Relaxed crystal structures

CdZnSi2As4 (I-42m), relaxed in r2SCAN:
{"group": "I-42m", "cell": {"a": 5.561, "c": 11.736}, "sites": [["Zn", "2a", 0, 0, 0], ["Si", "4d", 0, 0.5, 0.25], ["Cd", "2b", 0, 0, 0.5], ["As", "8i", 0.238, 0.238, 0.1327]]}

ZnIn2GeP4 (I-42m), relaxed in r2SCAN:
{"group": "I-42m", "cell": {"a": 5.669, "c": 11.322}, "sites": [["Zn", "2a", 0, 0, 0], ["In", "4d", 0, 0.5, 0.25], ["Ge", "2b", 0, 0, 0.5], ["P", "8i", 0.2543, 0.2543, 0.1134]]}

ZnTl2SiP4 (I-42m), relaxed in r2SCAN:
{"group": "I-42m", "cell": {"a": 5.671, "c": 11.364}, "sites": [["Zn", "2a", 0, 0, 0], ["Tl", "4d", 0, 0.5, 0.25], ["Si", "2b", 0, 0, 0.5], ["P", "8i", 0.2611, 0.2611, 0.107]]}
